Relaxed surfaces of SrNa2I4 (Cmmm)

Miller indices refer to the conventional cell with roughly a = 9.0 Å, b = 12.8 Å, c = 4.6 Å. A slab's termination, or an adsorbate's site, needn't be the most stable one. Unless it was free, the lattice is the bulk crystal's, which may come from another functional.

A (110) slab (16 I, 8 Na and 4 Sr atoms), relaxed in r2SCAN+rVV10:
28
Lattice="7.856 0 0 0 9.2683 0 0 0 30.1252" pbc="T T F"
Na 6.411 2.317 8.137
I 1.314 2.317 9.429
I 5.152 0.005 9.522
I 5.152 4.63 9.522
I 1.367 6.951 9.508
Na 3.965 2.317 11.413
Sr 0.001 4.678 11.352
Na 3.913 6.951 11.367
Sr 0.001 9.224 11.352
I 2.669 0.01 13.239
I 6.594 2.317 13.234
I 2.669 4.624 13.239
I 6.531 6.951 13.271
Na 1.373 2.317 15.066
Na 1.367 6.951 15.059
I 4.066 2.317 16.854
I 0.071 4.644 16.886
I 4.002 6.951 16.892
I 0.071 9.258 16.886
Na 6.632 6.951 18.712
Sr 2.739 0.044 18.773
Na 6.683 2.317 18.759
Sr 2.739 4.59 18.773
I 1.374 2.317 20.617
I 5.445 4.639 20.603
I 5.445 9.264 20.603
I 1.427 6.951 20.696
Na 4.185 6.951 21.988

A (110) slab (8 I, 4 Na and 2 Sr atoms), relaxed in r2SCAN+rVV10 with the first 7 atoms held:
14
Lattice="4.6341 0 0 0 7.856 0 0 0 28.3298" pbc="T T F"
Sr 0 0 11.381
Na 2.317 3.928 11.381
I 0 2.679 13.243
I 2.317 6.546 13.267
Na 2.317 1.37 15.063
I 0 0.062 16.883
I 2.317 4.051 16.858
Na 2.317 6.509 7.916
I 2.317 1.315 9.327
I 0 5.157 9.306
Sr 0 2.761 18.911
Na 2.317 6.624 18.949
I 2.317 1.371 20.621
I 0 5.447 20.596

A (010) slab (16 I, 8 Na and 4 Sr atoms), relaxed in r2SCAN+rVV10:
28
Lattice="4.6341 0 0 0 17.9307 0 0 0 28.3032" pbc="T T F"
I 2.317 2.24 7.7
I 2.317 15.691 7.7
Sr 0 0 7.883
I 0 8.965 10.503
Na 2.317 2.307 10.925
I 0 4.56 10.883
I 0 13.371 10.883
Na 2.317 15.623 10.925
Na 2.317 6.928 10.962
Na 2.317 11.003 10.962
I 0 0 11.075
I 2.317 2.259 14.152
Sr 0 4.562 14.152
I 2.317 6.851 14.152
I 2.317 11.08 14.152
Sr 0 13.369 14.152
I 2.317 15.672 14.152
I 0 0 17.229
Na 2.317 6.928 17.341
Na 2.317 11.003 17.341
Na 2.317 2.307 17.379
I 0 4.56 17.42
I 0 13.371 17.42
Na 2.317 15.623 17.379
I 0 8.965 17.8
Sr 0 0 20.42
I 2.317 2.24 20.603
I 2.317 15.691 20.603

A (201) slab (16 I, 8 Na and 4 Sr atoms), relaxed in r2SCAN+rVV10:
28
Lattice="9.121 0 0 -0.0059 9.121 0 0 0 25.1451" pbc="T T F"
I 6.973 6.977 7.191
I 2.47 2.471 7.636
I 6.989 2.433 7.746
I 2.429 6.99 7.746
Na 4.841 0.057 7.829
Na 0.054 4.841 7.829
Sr 4.783 4.786 7.851
I 0.035 0.035 10.946
Sr 2.338 2.339 10.923
Na 6.917 2.34 10.921
Na 2.336 6.919 10.921
I 4.655 0.043 10.988
I 0.04 4.655 10.988
I 4.65 4.653 11.06
I 6.819 6.824 14.085
Sr 0.017 0.017 14.222
Na 4.558 0.016 14.224
I 2.319 2.321 14.199
I 6.821 2.313 14.157
Na 0.013 4.558 14.224
I 2.308 6.822 14.157
Na 6.634 2.299 17.316
Na 2.294 6.636 17.316
Sr 6.687 6.691 17.294
I 9.041 4.486 17.399
I 4.481 9.044 17.399
I 9 9.006 17.509
I 4.497 4.5 17.954

A (111) slab (32 I, 16 Na and 8 Sr atoms), relaxed in r2SCAN+rVV10:
56
Lattice="9.121 0 0 4.4003 14.9861 0 0 0 31.0877" pbc="T T F"
I 11.184 7.085 7.326
Na 10.992 10.114 8.1
I 8.872 12.334 8.255
I 6.715 4.859 8.685
I 4.285 12.116 8.689
Sr 4.343 6.797 9.6
Na 8.977 6.79 9.581
Na 6.682 14.042 9.704
Sr 11.073 14.124 9.714
I 9.061 1.245 10.485
I 6.688 8.892 10.511
I 4.447 1.265 10.645
I 11.255 8.891 10.961
Na 6.728 3.383 11.453
Na 4.435 10.92 11.647
I 4.44 5.425 12.55
I 9.097 5.407 12.512
I 6.735 12.883 12.645
I 11.218 12.889 12.684
Sr 0.026 0.028 13.544
Sr 6.799 7.508 13.5
Na 4.571 0.031 13.592
Na 2.213 7.46 13.695
I 6.835 2.097 14.516
I 2.317 2.099 14.573
I 4.506 9.58 14.564
I 9.061 9.584 14.623
Na 9.11 4.127 15.478
Na 6.766 11.6 15.609
I 2.249 6.148 16.524
I 6.815 6.144 16.465
I 4.437 13.629 16.515
I 9.041 13.631 16.572
Na 4.542 8.267 17.392
Sr 2.328 0.714 17.543
Na 6.904 0.711 17.496
Sr 9.077 8.22 17.587
I 4.657 2.839 18.404
I 9.14 2.845 18.442
I 11.436 10.303 18.538
I 6.779 10.321 18.575
Na 2.319 4.808 19.441
Na 9.148 12.345 19.635
I 4.621 6.837 20.127
I 11.429 14.463 20.442
I 9.188 6.836 20.577
I 6.815 14.483 20.603
Sr 4.803 1.604 21.374
Na 9.194 1.685 21.383
Na 6.899 8.938 21.507
Sr 11.533 8.931 21.488
I 2.47 3.612 22.399
I 9.161 10.869 22.402
I 7.003 3.393 22.833
Na 4.884 5.613 22.988
I 4.692 8.643 23.762
